Relaxed structures: BeCd4S5

In BeCd4S5, one S atom in 15 (next to 4 Cd) was replaced by P, Se or Te. All runs used one cell of 30 atoms, in which the atoms and the lattice relaxed.

BeCd4S5 (I-4), relaxed in GAM (VASP):
{"group": "I-4", "cell": {"a": 9.096, "c": 5.787}, "sites": [["Be", "2a", 0, 0, 0], ["Cd", "8g", 0.1042, 0.7093, 0.4997], ["S", "2c", 0, 0.5, 0.25], ["S", "8g", 0.0836, 0.1772, 0.7868]]}

P substituting for S (next to 4 Cd) in BeCd4S5 (I-4), 1 in 15, spin-polarized, relaxed in r2SCAN (VASP):
{"group": "I-4", "cell": {"a": 8.936, "c": 17.098}, "sites": [["Be", "2b", 0, 0, 0.5], ["Be", "4e", 0, 0, 0.1665], ["Cd", "8g", 0.1023, 0.2921, 0.6676], ["Cd", "8g", 0.1043, 0.2911, 0.9995], ["Cd", "8g", 0.1061, 0.2902, 0.3335], ["P", "2d", 0, 0.5, 0.75], ["S", "4f", 0, 0.5, 0.0835], ["S", "8g", 0.0819, 0.8218, 0.2381], ["S", "8g", 0.0833, 0.8224, 0.5709], ["S", "8g", 0.0843, 0.8225, 0.9051]]}

P substituting for S (next to 4 Cd) in BeCd4S5 (I-4), 1 in 15, spin-polarized, relaxed in PBEsol (Quantum ESPRESSO):
{"group": "I-4", "cell": {"a": 8.862, "c": 16.949}, "sites": [["Be", "2b", 0, 0, 0.5], ["Be", "4e", 0, 0, 0.1664], ["Cd", "8g", 0.1019, 0.2921, 0.6679], ["Cd", "8g", 0.1041, 0.2909, 0.9994], ["Cd", "8g", 0.1062, 0.2903, 0.3335], ["P", "2d", 0, 0.5, 0.75], ["S", "4f", 0, 0.5, 0.0834], ["S", "8g", 0.0816, 0.8216, 0.2381], ["S", "8g", 0.0834, 0.8223, 0.5709], ["S", "8g", 0.0847, 0.8223, 0.905]]}

P substituting for S (next to 4 Cd) in BeCd4S5 (I-4), 1 in 15, spin-polarized, relaxed in GAM (VASP):
{"group": "I-4", "cell": {"a": 9.098, "c": 17.412}, "sites": [["Be", "2b", 0, 0, 0.5], ["Be", "4e", 0, 0, 0.1666], ["Cd", "8g", 0.1007, 0.2944, 0.6674], ["Cd", "8g", 0.1047, 0.2911, 0], ["Cd", "8g", 0.1048, 0.2907, 0.3335], ["P", "2d", 0, 0.5, 0.75], ["S", "4f", 0, 0.5, 0.0834], ["S", "8g", 0.0829, 0.8229, 0.2378], ["S", "8g", 0.0835, 0.8236, 0.9049], ["S", "8g", 0.0839, 0.8236, 0.5707]]}

Se substituting for S (next to 4 Cd) in BeCd4S5 (I-4), 1 in 15, relaxed in r2SCAN (VASP):
{"group": "I-4", "cell": {"a": 8.956, "c": 17.127}, "sites": [["Be", "2b", 0, 0, 0.5], ["Be", "4e", 0, 0, 0.1667], ["Cd", "8g", 0.1027, 0.2909, 0.9993], ["Cd", "8g", 0.1066, 0.2912, 0.3334], ["Cd", "8g", 0.108, 0.283, 0.6641], ["S", "4f", 0, 0.5, 0.0833], ["S", "8g", 0.0807, 0.8213, 0.238], ["S", "8g", 0.0849, 0.8234, 0.9051], ["S", "8g", 0.0853, 0.8229, 0.5706], ["Se", "2d", 0, 0.5, 0.75]]}

Se substituting for S (next to 4 Cd) in BeCd4S5 (I-4), 1 in 15, relaxed in PBEsol (Quantum ESPRESSO):
{"group": "I-4", "cell": {"a": 8.884, "c": 16.979}, "sites": [["Be", "2b", 0, 0, 0.5], ["Be", "4e", 0, 0, 0.1667], ["Cd", "8g", 0.1025, 0.2908, 0.9994], ["Cd", "8g", 0.1064, 0.2912, 0.3334], ["Cd", "8g", 0.1079, 0.2827, 0.6641], ["S", "4f", 0, 0.5, 0.0833], ["S", "8g", 0.0807, 0.8211, 0.238], ["S", "8g", 0.0849, 0.8232, 0.9051], ["S", "8g", 0.0854, 0.8228, 0.5706], ["Se", "2d", 0, 0.5, 0.75]]}

Se substituting for S (next to 4 Cd) in BeCd4S5 (I-4), 1 in 15, relaxed in GAM (VASP):
{"group": "I-4", "cell": {"a": 9.129, "c": 17.412}, "sites": [["Be", "2b", 0, 0, 0.5], ["Be", "4e", 0, 0, 0.1667], ["Cd", "8g", 0.1023, 0.2912, 0.9995], ["Cd", "8g", 0.1065, 0.2921, 0.3335], ["Cd", "8g", 0.1076, 0.2829, 0.664], ["S", "4f", 0, 0.5, 0.0831], ["S", "8g", 0.0803, 0.8221, 0.2379], ["S", "8g", 0.0849, 0.8243, 0.9049], ["S", "8g", 0.0853, 0.824, 0.5704], ["Se", "2d", 0, 0.5, 0.75]]}

Te substituting for S (next to 4 Cd) in BeCd4S5 (I-4), 1 in 15, relaxed in r2SCAN (VASP):
{"group": "I-4", "cell": {"a": 8.997, "c": 17.195}, "sites": [["Be", "2b", 0, 0, 0.5], ["Be", "4e", 0, 0, 0.1667], ["Cd", "8g", 0.0998, 0.2921, 0.9981], ["Cd", "8g", 0.11, 0.2932, 0.3336], ["Cd", "8g", 0.1134, 0.2719, 0.6603], ["S", "4f", 0, 0.5, 0.0831], ["S", "8g", 0.0759, 0.8204, 0.2383], ["S", "8g", 0.0872, 0.8259, 0.906], ["S", "8g", 0.0877, 0.8246, 0.5697], ["Te", "2d", 0, 0.5, 0.75]]}

Te substituting for S (next to 4 Cd) in BeCd4S5 (I-4), 1 in 15, relaxed in PBEsol (Quantum ESPRESSO):
{"group": "I-4", "cell": {"a": 8.924, "c": 17.048}, "sites": [["Be", "2b", 0, 0, 0.5], ["Be", "4e", 0, 0, 0.1667], ["Cd", "8g", 0.0996, 0.2922, 0.9981], ["Cd", "8g", 0.1097, 0.2931, 0.3336], ["Cd", "8g", 0.1134, 0.2714, 0.6601], ["S", "4f", 0, 0.5, 0.0831], ["S", "8g", 0.076, 0.8202, 0.2382], ["S", "8g", 0.0873, 0.8257, 0.906], ["S", "8g", 0.0878, 0.8244, 0.5697], ["Te", "2d", 0, 0.5, 0.75]]}

Te substituting for S (next to 4 Cd) in BeCd4S5 (I-4), 1 in 15, relaxed in GAM (VASP):
{"group": "I-4", "cell": {"a": 9.174, "c": 17.487}, "sites": [["Be", "2b", 0, 0, 0.5], ["Be", "4e", 0, 0, 0.1666], ["Cd", "8g", 0.0998, 0.2918, 0.9985], ["Cd", "8g", 0.1093, 0.294, 0.3337], ["Cd", "8g", 0.1118, 0.2727, 0.6605], ["S", "4f", 0, 0.5, 0.0828], ["S", "8g", 0.076, 0.8212, 0.238], ["S", "8g", 0.0868, 0.8264, 0.9057], ["S", "8g", 0.0876, 0.8256, 0.5695], ["Te", "2d", 0, 0.5, 0.75]]}
